Relaxed point defects in MgZnSi2P4 (I-4)

Each is one defect in a periodic cell, named by the atoms that it adds and removes. Nearby atoms may have rearranged, and its site needn't be the most stable one. Unless it was free, the lattice is the bulk crystal's, which may come from another functional.

Mg in place of one P atom (Mg7P23Si12Zn6, charge +4, atomic moments summing to 0.4 μB), loosely relaxed in r2SCAN+rVV10:
48
Lattice="2.7567 -8.2702 -5.2026 2.7567 8.2702 -5.2026 8.2702 -2.7567 5.2026" pbc="T T T"
Zn 5.448 -2.812 -7.863
P 6.941 -1.325 -6.671
P 4.217 1.213 -6.633
P 4.217 -4.284 -6.531
Si 5.39 -0.305 -5.573
Si 5.489 -5.493 -5.158
Mg 8.26 -2.789 -5.169
Mg 8.237 2.756 -5.114
P 9.91 -1.408 -3.964
P 4.292 4.238 -3.975
P 4.288 -6.863 -3.898
P 12.299 -4.201 -3.919
P 4.345 -1.3 -3.866
P 6.766 -4.225 -3.846
Mg 5.979 0.46 -2.878
Si 5.544 -8.242 -2.659
Zn 2.8 -5.483 -2.66
Si 11.065 -2.825 -2.658
Zn 2.707 0.101 -2.658
Si 5.537 -2.842 -2.612
Zn 8.246 -5.519 -2.513
Zn 8.727 -0.263 -2.395
Si 5.393 3.131 -2.443
P 9.633 -9.426 -1.369
P 9.596 -3.927 -1.357
P 1.464 -1.484 -1.414
P 6.903 -1.484 -1.379
P 4.137 1.615 -1.378
P 9.6 1.621 -1.42
P 7.056 4.063 -1.376
P 6.875 -7.052 -1.275
P 4.083 -3.991 -1.317
Si 2.78 -2.669 -0.064
Mg 11.042 0.01 -0.084
Si 8.308 -8.239 -0.037
Mg 10.974 -5.513 -0.04
Si 8.308 -2.698 -0.009
Si 8.266 2.751 0.012
Mg 5.513 0.053 0.138
P 9.493 -6.939 1.347
P 7.056 -4.029 1.299
P 3.987 -1.415 1.33
P 9.497 -1.336 1.291
P 7.053 1.487 1.384
Si 8.311 -5.447 2.528
Zn 5.592 -2.646 2.556
Si 8.288 0.051 2.592
Mg 8.275 -2.739 5.132

Mg in place of one Si atom (Mg7P24Si11Zn6, charge -2), relaxed in r2SCAN+rVV10:
48
Lattice="2.7567 -8.2702 -5.2026 2.7567 8.2702 -5.2026 8.2702 -2.7567 5.2026" pbc="T T T"
Mg 5.513 -0.006 -10.388
Zn 5.564 -2.791 -7.815
Si 8.272 -0.034 -7.799
Zn 5.469 2.758 -7.725
P 4.193 -4.307 -6.528
P 6.891 -1.299 -6.549
P 4.199 1.159 -6.483
Si 5.457 -5.6 -5.172
Si 5.605 -0.066 -5.208
Mg 8.247 2.725 -5.231
Mg 8.313 -2.786 -5.135
P 6.831 1.207 -3.951
P 4.204 4.271 -4.004
P 6.688 -4.214 -3.858
P 4.303 -1.341 -3.881
P 4.231 -6.85 -3.77
P 12.304 -4.202 -3.786
P 9.862 -1.331 -3.823
Zn 8.279 -5.522 -2.631
Si 5.486 -2.772 -2.606
Si 11.071 -2.77 -2.593
Zn 2.73 0.019 -2.637
Zn 8.28 -0.022 -2.637
Mg 5.515 2.764 -2.595
Si 10.997 2.765 -2.621
P 9.644 -9.46 -1.352
P 6.966 -7.071 -1.359
P 9.597 -3.965 -1.351
P 1.394 -1.49 -1.419
P 6.924 -1.54 -1.356
P 9.572 1.56 -1.373
P 4.054 -3.941 -1.314
P 3.947 1.442 -1.253
P 7.066 4.083 -1.233
Mg 11.026 0.033 -0.064
Si 8.289 -8.277 -0.002
Mg 11.026 -5.515 -0.009
Si 2.675 -2.703 -0.027
Si 8.255 -2.744 -0.02
Mg 5.481 0.015 -0.001
Si 8.322 2.828 0.012
P 9.486 -6.933 1.349
P 7.037 -4.082 1.301
P 3.966 -1.437 1.336
P 9.481 -1.392 1.292
P 7.079 1.447 1.303
Zn 5.534 -2.741 2.632
Si 8.288 0.035 2.579

Zn in place of one P atom (Mg6P23Si12Zn7, charge +1), relaxed in r2SCAN+rVV10:
48
Lattice="2.7567 -8.2702 -5.2026 2.7567 8.2702 -5.2026 8.2702 -2.7567 5.2026" pbc="T T T"
Zn 5.466 -2.886 -7.894
Si 8.271 -0.057 -7.849
Zn 5.466 2.725 -7.786
P 6.88 -1.405 -6.717
P 4.131 -4.265 -6.495
P 4.169 1.141 -6.55
Si 5.624 -0.156 -5.435
Mg 8.219 2.686 -5.163
Si 5.498 5.497 -5.201
Si 5.429 -5.497 -5.137
Mg 2.754 -2.685 -5.126
Mg 8.197 -2.742 -5.107
P 12.252 -4.215 -3.864
P 9.848 -1.374 -3.874
P 4.317 4.106 -3.902
P 4.251 -6.876 -3.832
P 6.692 -4.206 -3.807
P 4.385 -1.245 -3.834
Zn 6.322 1.093 -3.634
Si 5.498 -2.773 -2.584
Si 11.025 -2.822 -2.598
Zn 2.765 0.058 -2.582
Zn 8.216 -5.539 -2.542
Zn 8.545 -0.169 -2.396
Si 5.507 2.887 -2.4
P 1.443 -1.542 -1.359
P 9.598 -9.485 -1.333
P 6.88 -7.114 -1.298
P 4.065 -4.007 -1.311
P 9.561 -3.976 -1.316
P 6.905 -1.506 -1.334
P 4.031 1.62 -1.263
P 9.585 1.592 -1.325
P 6.951 4.099 -1.221
Si 8.281 -8.277 0.005
Si 8.248 -2.74 0.023
Mg 11.026 -0.059 -0.009
Mg 5.474 0.047 0.004
Si 8.222 2.777 0.04
Mg 11.02 5.493 -0.012
P 7.003 -4.095 1.34
P 3.992 -1.446 1.305
P 9.478 -6.937 1.356
P 9.458 -1.409 1.372
P 7.015 1.434 1.366
Si 8.272 -5.496 2.584
Zn 5.506 -2.731 2.615
Si 8.243 0.025 2.631

Zn in place of one P atom (Mg6P23Si12Zn7, charge +3), loosely relaxed in r2SCAN+rVV10:
48
Lattice="2.7567 -8.2702 -5.2026 2.7567 8.2702 -5.2026 8.2702 -2.7567 5.2026" pbc="T T T"
Zn 5.474 -2.824 -7.878
P 6.959 -1.328 -6.672
P 4.228 1.212 -6.604
P 4.2 -4.266 -6.531
Si 5.445 -0.281 -5.531
Si 5.5 -5.49 -5.184
Mg 8.287 -2.787 -5.166
Mg 8.137 2.635 -4.982
P 4.325 4.193 -3.963
P 4.305 -6.852 -3.896
P 6.761 -4.214 -3.858
P 12.282 -4.188 -3.899
P 9.887 -1.371 -3.936
P 4.393 -1.262 -3.825
Zn 6.121 0.619 -3.214
Si 5.564 -8.238 -2.654
Zn 2.805 -5.482 -2.647
Si 5.551 -2.839 -2.594
Si 11.051 -2.798 -2.63
Zn 2.697 0.084 -2.639
Zn 8.242 -5.511 -2.518
Zn 8.599 -0.144 -2.487
Si 5.457 2.974 -2.498
P 9.622 -9.438 -1.357
P 1.469 -1.504 -1.39
P 6.903 -1.46 -1.41
P 4.099 1.594 -1.393
P 9.608 1.613 -1.387
P 7.013 4.034 -1.361
P 6.871 -7.026 -1.255
P 4.117 -4.019 -1.289
P 9.594 -3.921 -1.335
Mg 11.031 -0.012 -0.06
Si 8.305 -8.234 -0.023
Mg 10.996 -5.478 -0.002
Si 2.796 -2.699 -0.047
Si 8.272 -2.693 -0.018
Mg 5.506 0.058 0.031
Si 8.258 2.763 0.019
P 7.028 -4.058 1.293
P 4.008 -1.404 1.32
P 9.471 -1.358 1.31
P 9.501 -6.923 1.353
P 7.03 1.475 1.367
Si 8.303 -5.451 2.547
Zn 5.569 -2.679 2.575
Si 8.267 0.053 2.597
Mg 8.282 -2.74 5.152

Zn in place of one P atom (Mg6P23Si12Zn7, charge -1), loosely relaxed in r2SCAN+rVV10:
48
Lattice="2.7567 -8.2702 -5.2026 2.7567 8.2702 -5.2026 8.2702 -2.7567 5.2026" pbc="T T T"
Zn 5.456 -2.786 -7.92
P 6.852 -1.295 -6.741
P 4.122 1.188 -6.669
P 4.148 -4.229 -6.513
Si 5.667 0.112 -5.516
Si 5.459 -5.459 -5.153
Mg 8.219 -2.69 -5.201
Mg 2.781 2.675 -5.199
Mg 2.898 -2.572 -5.069
Mg 8.065 2.381 -4.962
P 4.276 -6.842 -3.86
P 12.217 -4.191 -3.93
P 9.826 -1.322 -3.907
P 4.259 4.197 -3.91
P 6.733 -4.158 -3.835
P 4.577 -1.081 -3.772
Zn 6.385 0.934 -3.508
Si 5.553 -8.298 -2.679
Si 10.988 -2.779 -2.691
Zn 2.746 -5.481 -2.607
Zn 8.258 -5.518 -2.566
Zn 8.386 0.032 -2.647
Zn 2.802 0.071 -2.561
Si 11.034 2.742 -2.596
Si 5.452 2.829 -2.571
Si 5.575 -2.749 -2.533
P 9.615 -9.481 -1.366
P 1.482 -1.545 -1.384
P 6.903 -7.067 -1.322
P 4.146 -4.044 -1.254
P 9.632 -3.994 -1.318
P 7.046 -1.546 -1.325
P 9.658 1.533 -1.287
P 4.038 1.65 -1.268
P 6.909 4.038 -1.309
Mg 5.539 0.027 -0.107
Si 8.3 -8.264 -0.022
Si 2.765 -2.782 -0.015
Si 8.253 -2.823 0.04
Mg 0.023 -0.014 -0.035
Si 8.244 2.758 -0.044
P 9.528 -6.886 1.304
P 6.994 -4.204 1.32
P 4.031 -1.426 1.263
P 7.032 1.432 1.318
P 9.473 -1.45 1.374
Zn 5.521 -2.778 2.578
Si 8.266 0.032 2.598

Zn in place of one P atom (Mg6P23Si12Zn7, charge -3), relaxed in r2SCAN+rVV10:
48
Lattice="2.7567 -8.2702 -5.2026 2.7567 8.2702 -5.2026 8.2702 -2.7567 5.2026" pbc="T T T"
Mg 5.518 -0.002 -10.336
Zn 5.437 -2.783 -7.859
P 6.837 -1.268 -6.714
P 4.099 1.272 -6.722
P 4.111 -4.248 -6.476
Si 6.131 0.71 -6.007
Mg 8.168 -2.715 -5.184
Si 5.423 -5.492 -5.129
Mg 2.778 2.646 -5.148
Si 5.509 5.451 -5.142
Mg 2.96 -2.508 -5.038
Mg 7.99 2.296 -4.891
P 12.177 -4.213 -3.89
P 9.8 -1.324 -3.903
P 4.258 -6.826 -3.786
P 6.671 -4.162 -3.787
P 4.241 4.172 -3.821
P 4.538 -1.125 -3.622
Zn 6.158 0.663 -3.645
Si 5.539 -8.315 -2.655
Si 10.968 -2.757 -2.664
Zn 8.275 0.05 -2.691
Zn 8.233 -5.527 -2.559
Zn 2.73 -5.394 -2.646
Si 5.444 2.669 -2.603
Zn 8.235 5.463 -2.578
Si 10.987 2.735 -2.542
Si 5.496 -2.769 -2.427
Zn 2.763 -0.047 -2.446
P 9.602 -9.507 -1.305
P 6.903 -7.071 -1.291
P 9.633 -4.016 -1.298
P 1.399 -1.59 -1.251
P 7.07 -1.596 -1.306
P 9.611 1.467 -1.267
P 6.854 3.952 -1.302
P 4.121 -4.091 -1.16
P 4.003 1.61 -1.225
Mg 5.545 -0.015 -0.149
Si 8.29 -8.243 -0.001
Si 8.221 2.722 -0.019
Si 8.24 -2.877 0.078
P 9.496 -6.795 1.288
P 4.057 -1.44 1.283
P 7.01 1.386 1.342
P 6.945 -4.23 1.379
P 9.472 -1.513 1.428
Si 8.254 -0.014 2.631

Zn in place of one P atom (Mg6P23Si12Zn7, charge +2, atomic moments summing to 0.5 μB), relaxed in r2SCAN+rVV10:
48
Lattice="2.7567 -8.2702 -5.2026 2.7567 8.2702 -5.2026 8.2702 -2.7567 5.2026" pbc="T T T"
Zn 5.473 -2.86 -7.882
P 6.925 -1.365 -6.713
P 4.213 1.184 -6.583
P 4.16 -4.261 -6.517
Si 5.56 -0.198 -5.467
Si 5.464 -5.48 -5.165
Mg 2.75 -2.686 -5.168
Mg 8.25 -2.756 -5.15
Mg 8.2 2.684 -5.114
P 4.281 -6.858 -3.872
P 12.284 -4.206 -3.893
P 9.888 -1.381 -3.915
P 4.328 4.153 -3.94
P 6.732 -4.197 -3.842
P 4.391 -1.244 -3.838
Zn 6.292 0.894 -3.465
Si 5.545 -8.281 -2.664
Zn 2.761 -5.508 -2.625
Zn 8.241 -5.52 -2.551
Si 5.53 -2.786 -2.604
Si 11.062 -2.814 -2.619
Zn 2.747 0.077 -2.619
Zn 8.605 -0.176 -2.437
Si 5.474 2.938 -2.446
P 9.614 -9.458 -1.357
P 1.461 -1.516 -1.388
P 6.916 -1.469 -1.385
P 9.604 1.607 -1.373
P 6.887 -7.07 -1.296
P 4.095 -3.996 -1.318
P 9.585 -3.945 -1.341
P 4.059 1.619 -1.324
P 6.994 4.07 -1.304
Si 8.301 -8.251 -0.019
Si 2.773 -2.729 -0.033
Si 8.269 -2.707 -0.015
Mg 11.037 -0.029 -0.046
Mg 5.495 0.063 -0.004
Si 8.25 2.771 0.02
P 9.498 -6.924 1.34
P 7.026 -4.069 1.302
P 4.01 -1.418 1.294
P 9.476 -1.381 1.329
P 7.03 1.454 1.352
Si 8.296 -5.469 2.552
Zn 5.543 -2.698 2.576
Si 8.261 0.038 2.601
Mg 8.279 -2.753 5.159

Zn in place of one P atom (Mg6P23Si12Zn7, charge -2, atomic moments summing to 0.3 μB), loosely relaxed in r2SCAN+rVV10:
48
Lattice="2.7567 -8.2702 -5.2026 2.7567 8.2702 -5.2026 8.2702 -2.7567 5.2026" pbc="T T T"
Mg 5.516 -0.017 -10.382
Zn 5.431 -2.783 -7.869
P 6.834 -1.253 -6.741
P 4.072 1.256 -6.71
P 4.118 -4.238 -6.479
Si 5.905 0.492 -5.767
Mg 8.157 -2.688 -5.189
Mg 2.75 2.664 -5.156
Si 5.5 5.454 -5.166
Si 5.438 -5.463 -5.124
Mg 2.945 -2.516 -5.032
Mg 7.97 2.273 -4.902
P 12.183 -4.208 -3.9
P 9.805 -1.332 -3.91
P 4.268 -6.842 -3.829
P 6.691 -4.153 -3.785
P 4.233 4.176 -3.842
P 4.59 -1.089 -3.685
Zn 6.232 0.741 -3.487
Si 5.559 -8.312 -2.676
Si 10.956 -2.781 -2.672
Zn 8.335 0.017 -2.661
Zn 2.758 -5.456 -2.607
Zn 8.235 -5.53 -2.555
Si 5.427 2.739 -2.562
Si 11.009 2.723 -2.567
Zn 8.251 5.454 -2.596
Zn 2.787 -0.02 -2.505
Si 5.512 -2.761 -2.446
P 9.598 -9.503 -1.332
P 6.891 -7.071 -1.295
P 9.621 -4.017 -1.297
P 1.429 -1.581 -1.305
P 7.055 -1.582 -1.295
P 9.617 1.497 -1.274
P 6.856 3.994 -1.289
P 4.128 -4.087 -1.17
P 3.995 1.622 -1.23
Mg 5.535 0.001 -0.12
Si 8.293 -8.256 -0.005
Si 8.217 2.737 -0.025
Si 8.235 -2.866 0.076
P 9.525 -6.846 1.299
P 6.953 -4.249 1.348
P 4.044 -1.448 1.273
P 7.017 1.4 1.341
P 9.465 -1.5 1.418
Si 8.257 -0.001 2.626

Zn in place of one Si atom (Mg6P24Si11Zn7, charge -2), relaxed in r2SCAN+rVV10:
48
Lattice="2.7567 -8.2702 -5.2026 2.7567 8.2702 -5.2026 8.2702 -2.7567 5.2026" pbc="T T T"
Mg 5.512 -0.007 -10.395
Zn 5.562 -2.78 -7.834
Si 8.275 -0.028 -7.804
Zn 5.49 2.753 -7.754
P 4.189 -4.303 -6.537
P 6.874 -1.266 -6.544
P 4.2 1.175 -6.5
Si 5.486 -5.582 -5.198
Mg 2.76 -2.757 -5.209
Mg 8.309 -2.795 -5.181
Si 5.59 -0.034 -5.188
Mg 8.235 2.722 -5.202
Mg 2.776 2.789 -5.226
Si 5.446 5.534 -5.204
P 6.7 -4.203 -3.865
P 4.297 -1.334 -3.871
P 6.769 1.27 -3.892
P 4.261 4.22 -3.93
P 4.259 -6.853 -3.807
P 12.279 -4.196 -3.816
P 9.842 -1.336 -3.844
Zn 8.277 -5.522 -2.631
Si 5.493 -2.768 -2.608
Si 11.059 -2.762 -2.598
Zn 2.752 0.033 -2.591
Zn 8.264 -0.003 -2.647
Zn 5.515 2.762 -2.595
Si 11.005 2.762 -2.613
Zn 8.264 5.501 -2.559
P 9.627 -9.471 -1.351
P 1.408 -1.512 -1.39
P 6.929 -1.541 -1.353
P 9.589 1.546 -1.358
P 6.954 -7.062 -1.349
P 4.066 -3.951 -1.32
P 9.599 -3.968 -1.35
P 4.02 1.509 -1.301
P 7 4.01 -1.29
Si 8.281 -8.276 -0.003
Si 8.258 -2.748 -0.014
Mg 5.478 0.023 -0.019
Si 8.296 2.813 -0.009
P 9.487 -6.936 1.345
P 7.04 -4.086 1.312
P 3.974 -1.434 1.333
P 9.484 -1.407 1.31
P 7.074 1.436 1.306
Si 8.282 0.022 2.583

Zn in place of one Si atom (Mg6P24Si11Zn7, charge -1, atomic moments summing to 0.6 μB), relaxed in r2SCAN+rVV10:
48
Lattice="2.7567 -8.2702 -5.2026 2.7567 8.2702 -5.2026 8.2702 -2.7567 5.2026" pbc="T T T"
Mg 5.513 -0.002 -10.39
Zn 5.561 -2.798 -7.812
Si 8.27 -0.023 -7.798
Zn 5.487 2.758 -7.758
P 4.192 -4.306 -6.533
P 6.882 -1.275 -6.537
P 4.202 1.176 -6.512
Si 5.476 -5.574 -5.17
Mg 2.757 -2.757 -5.201
Mg 8.311 -2.816 -5.189
Si 5.575 -0.04 -5.198
Mg 8.249 2.745 -5.23
P 4.256 4.212 -3.96
P 6.71 -4.206 -3.861
P 4.294 -1.327 -3.87
P 9.837 -1.349 -3.854
P 6.775 1.288 -3.926
P 4.252 -6.855 -3.798
P 12.293 -4.195 -3.804
Zn 8.277 -5.52 -2.617
Si 5.501 -2.759 -2.619
Si 11.057 -2.768 -2.59
Zn 2.745 0.021 -2.591
Zn 8.257 -0.009 -2.638
Zn 5.515 2.747 -2.56
P 1.399 -1.512 -1.383
P 6.93 -1.536 -1.353
P 9.569 1.558 -1.362
P 9.629 -9.469 -1.341
P 6.957 -7.066 -1.35
P 9.6 -3.968 -1.344
P 4.071 -3.945 -1.34
P 3.993 1.52 -1.31
P 7.035 4.005 -1.325
Si 8.278 -8.276 0
Si 8.26 -2.75 -0.01
Si 2.715 -2.729 -0.017
Mg 5.483 0.026 -0.026
Mg 11.028 -0.004 -0.038
Si 8.299 2.812 0.026
P 7.035 -4.081 1.311
P 3.973 -1.425 1.334
P 9.479 -1.408 1.317
P 7.065 1.436 1.312
P 9.482 -6.939 1.35
Si 8.25 -5.505 2.587
Zn 5.533 -2.744 2.632
Si 8.277 0.021 2.592

Si in place of one Mg atom (Mg5P24Si13Zn6, charge +2), loosely relaxed in r2SCAN+rVV10:
48
Lattice="2.7567 -8.2702 -5.2026 2.7567 8.2702 -5.2026 8.2702 -2.7567 5.2026" pbc="T T T"
Zn 5.56 -2.746 -7.783
Si 8.253 -0.077 -7.785
Zn 5.455 2.77 -7.796
P 4.182 -4.289 -6.562
P 6.842 -1.245 -6.481
P 4.197 1.221 -6.528
Si 5.477 -5.545 -5.256
Si 5.501 0.001 -5.177
Si 11.018 -0.03 -5.156
Mg 2.775 2.777 -5.213
Mg 8.22 -2.844 -5.13
Si 5.493 5.543 -5.147
P 4.172 -6.941 -3.927
P 12.375 -4.094 -3.939
P 9.789 -1.352 -3.862
P 4.264 -1.33 -3.853
P 6.736 1.345 -3.874
P 6.632 -4.28 -3.805
P 4.29 4.193 -3.848
Zn 8.29 -5.526 -2.615
Si 5.478 -2.75 -2.602
Si 11.057 -2.704 -2.612
Zn 2.761 0.039 -2.603
Zn 8.246 0.003 -2.62
Si 5.523 2.758 -2.609
Zn 8.278 5.457 -2.613
P 6.978 -7.102 -1.379
P 9.638 -3.983 -1.396
P 4.011 -3.925 -1.358
P 6.938 -1.548 -1.362
P 9.613 1.531 -1.371
P 9.695 -9.59 -1.275
P 1.323 -1.417 -1.264
P 4.104 1.533 -1.336
P 6.938 3.973 -1.322
Mg 5.497 -5.516 -0.064
Si 8.297 -2.754 -0.055
Si 8.322 2.761 -0.053
Si 11.022 -11.019 0.001
Mg 11.025 -5.512 -0.015
Mg 5.566 0.029 0.005
P 9.48 -6.91 1.34
P 7.048 -4.079 1.269
P 9.516 -1.438 1.299
P 4.007 -1.414 1.354
P 7.129 1.456 1.358
Si 8.21 -5.485 2.569
Si 8.345 -0.026 2.574

Si in place of one Mg atom (Mg5P24Si13Zn6, charge +1, atomic moments summing to 0.3 μB), loosely relaxed in r2SCAN+rVV10:
48
Lattice="2.7567 -8.2702 -5.2026 2.7567 8.2702 -5.2026 8.2702 -2.7567 5.2026" pbc="T T T"
Zn 5.565 -2.732 -7.83
Si 8.223 -0.055 -7.824
Zn 5.466 2.738 -7.844
P 4.185 -4.283 -6.588
P 6.835 -1.236 -6.5
P 4.191 1.229 -6.53
Si 5.465 -5.546 -5.267
Mg 8.239 -2.814 -5.157
Si 5.495 -0.002 -5.181
Si 10.965 0.062 -5.192
Mg 2.769 2.767 -5.185
Mg 8.269 2.755 -5.196
Si 5.57 5.473 -5.174
P 4.145 -6.966 -3.987
P 12.379 -4.065 -3.961
P 6.652 -4.263 -3.855
P 4.263 -1.342 -3.852
P 9.794 -1.316 -3.874
P 6.726 1.329 -3.851
P 4.322 4.179 -3.848
Zn 8.272 -5.517 -2.628
Si 5.485 -2.781 -2.609
Si 11.062 -2.692 -2.636
Zn 2.749 0.001 -2.583
Zn 8.247 -0.004 -2.6
Si 5.522 2.748 -2.591
Zn 8.303 5.512 -2.559
P 6.893 -7.034 -1.401
P 4.076 -4.017 -1.365
P 9.633 -3.973 -1.405
P 6.93 -1.565 -1.353
P 9.623 1.531 -1.357
P 4.093 1.52 -1.333
P 6.95 3.972 -1.323
P 9.644 -9.507 -1.196
P 1.406 -1.492 -1.202
Mg 11.018 -5.515 -0.027
Si 8.291 -2.766 -0.035
Mg 5.552 0.014 0.015
Si 8.329 2.766 -0.044
P 7.06 -4.065 1.337
P 9.5 -1.446 1.333
P 9.469 -6.896 1.351
P 4.008 -1.434 1.367
P 7.12 1.456 1.356
Si 8.255 -5.473 2.615
Si 8.302 -0.029 2.599
Si 8.257 -2.766 5.095

Si in place of one Zn atom (Mg6P24Si13Zn5, charge +2), loosely relaxed in r2SCAN+rVV10:
48
Lattice="2.7567 -8.2702 -5.2026 2.7567 8.2702 -5.2026 8.2702 -2.7567 5.2026" pbc="T T T"
Zn 5.503 -2.734 -7.794
Si 8.278 -0.008 -7.752
Si 5.525 2.747 -7.798
P 4.167 -4.286 -6.568
P 4.229 1.283 -6.562
P 6.844 -1.21 -6.522
Si 5.495 -5.461 -5.224
Mg 8.279 -2.767 -5.202
Si 11.051 -0.059 -5.226
Si 5.559 0.018 -5.178
Mg 8.285 2.706 -5.175
Si 5.456 5.498 -5.167
P 6.726 -4.189 -3.863
P 12.257 -4.178 -3.874
P 4.276 -1.305 -3.882
P 9.801 -1.314 -3.867
P 4.243 -6.805 -3.842
P 6.725 1.341 -3.816
P 4.268 4.176 -3.826
Si 5.504 -2.758 -2.662
Si 11.035 -2.739 -2.668
Zn 8.312 -5.507 -2.628
Zn 2.747 0.011 -2.602
Zn 8.244 -0.016 -2.574
Si 11.035 2.743 -2.576
Si 5.49 2.758 -2.567
Zn 8.274 5.482 -2.619
P 9.614 -9.51 -1.378
P 4.04 -4.029 -1.356
P 9.63 -3.934 -1.363
P 6.986 -7.046 -1.337
P 1.444 -1.559 -1.345
P 6.89 -1.579 -1.326
P 4.051 1.532 -1.316
P 9.602 1.532 -1.342
P 6.942 3.972 -1.342
Mg 11.049 -5.482 -0.049
Si 8.276 -2.764 -0.015
Mg 5.503 0.005 0.005
Mg 10.998 0.024 0.037
Si 8.272 2.759 -0.01
P 7.088 -4.131 1.308
P 3.954 -1.42 1.333
P 9.483 -1.442 1.333
P 7.063 1.423 1.318
P 9.574 -6.994 1.356
Si 8.273 -0.002 2.571
Mg 8.255 -2.782 5.163

Si in place of one Zn atom (Mg6P24Si13Zn5, charge +1, atomic moments summing to 0.3 μB), relaxed in r2SCAN+rVV10:
48
Lattice="2.7567 -8.2702 -5.2026 2.7567 8.2702 -5.2026 8.2702 -2.7567 5.2026" pbc="T T T"
Mg 5.53 0.002 -10.381
Zn 5.505 -2.751 -7.779
P 4.261 1.296 -6.595
P 4.167 -4.304 -6.534
P 6.873 -1.218 -6.537
Si 5.493 -5.508 -5.193
Mg 8.279 -2.763 -5.183
Si 5.576 0.029 -5.213
Mg 8.271 2.724 -5.217
Si 5.463 5.479 -5.21
P 6.729 -4.201 -3.86
P 12.255 -4.179 -3.854
P 4.287 -1.302 -3.913
P 9.814 -1.307 -3.862
P 4.327 -6.866 -3.763
P 6.733 1.352 -3.832
P 4.271 4.176 -3.839
Si 2.758 -5.52 -2.723
Si 5.491 -2.765 -2.675
Si 5.603 -8.341 -2.587
Zn 8.302 -5.513 -2.601
Si 11.041 -2.732 -2.65
Zn 2.747 0.004 -2.622
Zn 8.25 -0.001 -2.584
Si 5.493 2.761 -2.575
Si 10.966 2.808 -2.586
Zn 8.272 5.487 -2.603
P 4.015 -4.05 -1.41
P 6.891 -1.571 -1.357
P 9.624 -9.511 -1.339
P 6.987 -7.067 -1.323
P 9.628 -3.93 -1.342
P 1.42 -1.533 -1.342
P 4.055 1.529 -1.326
P 9.583 1.554 -1.329
P 6.936 3.969 -1.323
Si 8.314 -8.292 0.008
Mg 11.017 -5.508 -0.014
Si 8.251 -2.751 -0.015
Mg 5.502 -0.007 -0.002
Mg 11.016 0.024 -0.003
Si 8.26 2.757 0.015
P 7.02 -4.077 1.311
P 4.007 -1.498 1.311
P 9.483 -1.428 1.317
P 7.047 1.413 1.336
P 9.486 -6.915 1.42
Si 8.271 -0.008 2.59
